Relaxed structures: Pnma TiSi(110) on Fm-3m Ni(100)

1 cell of TiSi(110) on 6 of Ni(100), with [001] along [011]; the film is strained by −1.1% and −1.7% in the plane and +0.8% along its normal. The learned potential PET-MAD placed the film on the substrate, for up to three pairs of terminations. DFT then relaxed up to 6 Å on each side of the interface, with the rest of the substrate held and the rest of the film rigid, and the same atoms of each slab alone.

The interface (42 Ni, 16 Si and 16 Ti atoms), relaxed in r2SCAN+rVV10:
74
Lattice="4.9059 0 0 0 7.3588 0 0 0 38.4" pbc="T T F"
Ni 0 0 7.452
Ni 2.453 0 7.452
Ni 0 2.453 7.452
Ni 2.453 2.453 7.452
Ni 0 4.906 7.452
Ni 2.453 4.906 7.452
Ni 1.226 1.226 9.186
Ni 3.679 1.226 9.186
Ni 1.226 3.679 9.186
Ni 3.679 3.679 9.186
Ni 1.226 6.132 9.186
Ni 3.679 6.132 9.186
Ni 0 0 10.921
Ni 2.453 0 10.921
Ni 0 2.453 10.921
Ni 2.453 2.453 10.921
Ni 0 4.906 10.921
Ni 2.453 4.906 10.921
Ni 1.226 1.226 12.655
Ni 3.679 1.226 12.655
Ni 1.226 3.679 12.655
Ni 3.679 3.679 12.655
Ni 1.226 6.132 12.655
Ni 3.679 6.132 12.655
Ni 0.001 0.007 14.401
Ni 2.457 0.005 14.389
Ni 2.461 2.449 14.365
Ni 4.9 2.451 14.366
Ni 0.003 4.908 14.392
Ni 2.456 4.906 14.393
Ni 3.677 1.249 16.125
Ni 1.236 1.273 16.086
Ni 1.227 3.638 16.081
Ni 3.685 3.65 16.104
Ni 1.23 6.148 16.1
Ni 3.692 6.142 16.119
Ni 2.47 4.875 17.744
Ni 0.051 0.048 17.834
Ni 2.413 0.102 17.85
Ni 4.897 4.786 17.839
Ni 0.046 2.459 17.924
Ni 2.409 2.542 18.017
Si 1.241 5.813 19.362
Ti 3.659 6.229 19.419
Si 3.725 1.419 19.479
Ti 1.233 0.859 20.154
Ti 0.013 3.652 20.37
Si 2.447 3.014 20.804
Si 0.015 6.035 21.442
Ti 2.479 5.369 21.778
Ti 3.765 0.889 22.081
Si 1.404 0.159 22.614
Si 3.831 3.327 22.802
Ti 1.319 2.584 23.258
Ti 0.065 5.42 23.83
Si 2.445 4.67 24.196
Si 4.872 0.537 24.454
Ti 2.493 7.13 24.897
Ti 3.768 2.644 25.361
Si 1.391 1.895 25.787
Si 3.841 5.073 26.051
Ti 1.311 4.335 26.461
Ti 0.044 7.172 26.961
Si 2.447 6.44 27.369
Si 4.849 2.242 27.606
Ti 2.489 1.487 28.083
Ti 3.742 4.348 28.512
Si 1.346 3.612 28.905
Si 3.805 6.725 29.402
Ti 1.304 6.03 29.576
Ti 0.052 1.552 30.011
Si 2.424 0.755 30.685
Si 0.106 4.036 30.89
Ti 2.568 3.211 30.995

The strained slab of Pnma TiSi(110) alone (16 Si and 16 Ti atoms), relaxed in r2SCAN+rVV10:
32
Lattice="4.9059 0 0 0 7.3588 0 0 0 25.6" pbc="T T F"
Ti 3.705 6.503 6.904
Si 1.254 5.677 6.995
Si 3.878 1.586 7.228
Ti 1.321 0.778 7.884
Ti 0.079 3.686 8.308
Si 2.476 2.967 8.506
Si 0.027 6.103 8.998
Ti 2.532 5.37 9.358
Ti 3.788 0.864 9.836
Si 1.411 0.117 10.309
Si 3.82 3.29 10.532
Ti 1.314 2.554 10.96
Ti 0.05 5.406 11.438
Si 2.43 4.666 11.849
Si 4.885 0.497 12.151
Ti 2.503 7.103 12.57
Ti 3.778 2.617 13.033
Si 1.401 1.868 13.46
Si 3.851 5.046 13.724
Ti 1.321 4.307 14.134
Ti 0.054 7.145 14.634
Si 2.457 6.413 15.042
Si 4.859 2.215 15.278
Ti 2.499 1.46 15.755
Ti 3.752 4.321 16.184
Si 1.356 3.585 16.578
Si 3.815 6.698 17.075
Ti 1.314 6.003 17.249
Ti 0.062 1.525 17.684
Si 2.434 0.728 18.358
Si 0.116 4.009 18.562
Ti 2.578 3.184 18.668

The interface (42 Ni, 16 Si and 16 Ti atoms), relaxed in r2SCAN+rVV10:
74
Lattice="4.9059 0 0 0 7.3588 0 0 0 38.4" pbc="T T F"
Ni 0 0 7.184
Ni 2.453 0 7.184
Ni 0 2.453 7.184
Ni 2.453 2.453 7.184
Ni 0 4.906 7.184
Ni 2.453 4.906 7.184
Ni 1.226 1.226 8.919
Ni 3.679 1.226 8.919
Ni 1.226 3.679 8.919
Ni 3.679 3.679 8.919
Ni 1.226 6.132 8.919
Ni 3.679 6.132 8.919
Ni 0 0 10.653
Ni 2.453 0 10.653
Ni 0 2.453 10.653
Ni 2.453 2.453 10.653
Ni 0 4.906 10.653
Ni 2.453 4.906 10.653
Ni 1.226 1.226 12.388
Ni 3.679 1.226 12.388
Ni 1.226 3.679 12.388
Ni 3.679 3.679 12.388
Ni 1.226 6.132 12.388
Ni 3.679 6.132 12.388
Ni 2.456 0 14.103
Ni 0.005 2.453 14.111
Ni 2.45 2.454 14.112
Ni 0.002 4.913 14.131
Ni 2.456 4.914 14.135
Ni 4.903 7.356 14.099
Ni 1.219 1.201 15.821
Ni 3.685 1.22 15.814
Ni 1.235 3.675 15.839
Ni 3.699 3.673 15.822
Ni 1.218 6.17 15.838
Ni 3.675 6.166 15.849
Ni 2.539 2.409 17.512
Ni 0.015 2.388 17.6
Ni 0.006 4.936 17.568
Ni 2.462 4.937 17.55
Ni 2.354 0.069 17.654
Ni 4.862 0.065 17.679
Si 1.338 3.584 18.953
Si 3.572 6.181 19.1
Ti 3.789 3.636 19.455
Ti 1.078 6.125 19.606
Si 0.46 1.394 19.847
Ti 2.871 0.702 20.731
Ti 1.642 3.397 21.403
Si 4.065 2.648 21.689
Si 1.668 5.874 21.955
Ti 4.135 5.135 22.289
Ti 0.511 0.654 22.716
Si 3.039 7.277 23.214
Si 0.506 3.087 23.561
Ti 2.902 2.35 23.96
Ti 1.632 5.233 24.405
Si 4.011 4.483 24.832
Si 1.559 0.305 25.112
Ti 4.088 6.914 25.539
Ti 0.454 2.414 25.983
Si 2.99 1.664 26.413
Si 0.546 4.844 26.673
Ti 2.916 4.088 27.148
Ti 1.644 6.953 27.591
Si 4.051 6.21 27.972
Si 1.568 2.042 28.269
Ti 4.092 1.275 28.702
Ti 0.422 4.116 29.089
Si 2.916 3.362 29.751
Si 0.445 6.461 30.027
Ti 2.865 5.846 30.128
Ti 1.622 1.226 30.624
Si 4.062 0.611 31.255

The strained slab of Pnma TiSi(110) alone (16 Si and 16 Ti atoms), relaxed in r2SCAN+rVV10:
32
Lattice="4.9059 0 0 0 7.3588 0 0 0 25.6" pbc="T T F"
Si 1.602 4.104 6.503
Ti 4.09 3.477 7.122
Ti 0.42 6.221 7.61
Si 2.917 5.614 7.698
Si 0.502 1.345 7.999
Ti 2.913 0.588 8.654
Ti 1.666 3.44 9.036
Si 4.045 2.67 9.477
Si 1.614 5.875 9.766
Ti 4.112 5.127 10.149
Ti 0.476 0.639 10.613
Si 3.003 7.238 11.091
Si 0.544 3.088 11.334
Ti 2.921 2.329 11.761
Ti 1.639 5.205 12.233
Si 4.018 4.456 12.66
Si 1.566 0.277 12.94
Ti 4.095 6.886 13.367
Ti 0.461 2.387 13.811
Si 2.997 1.637 14.24
Si 0.553 4.817 14.501
Ti 2.922 4.06 14.976
Ti 1.651 6.926 15.419
Si 4.058 6.183 15.8
Si 1.575 2.014 16.097
Ti 4.099 1.247 16.53
Ti 0.429 4.089 16.917
Si 2.923 3.334 17.578
Si 0.452 6.433 17.855
Ti 2.872 5.819 17.956
Ti 1.629 1.198 18.452
Si 4.069 0.583 19.083
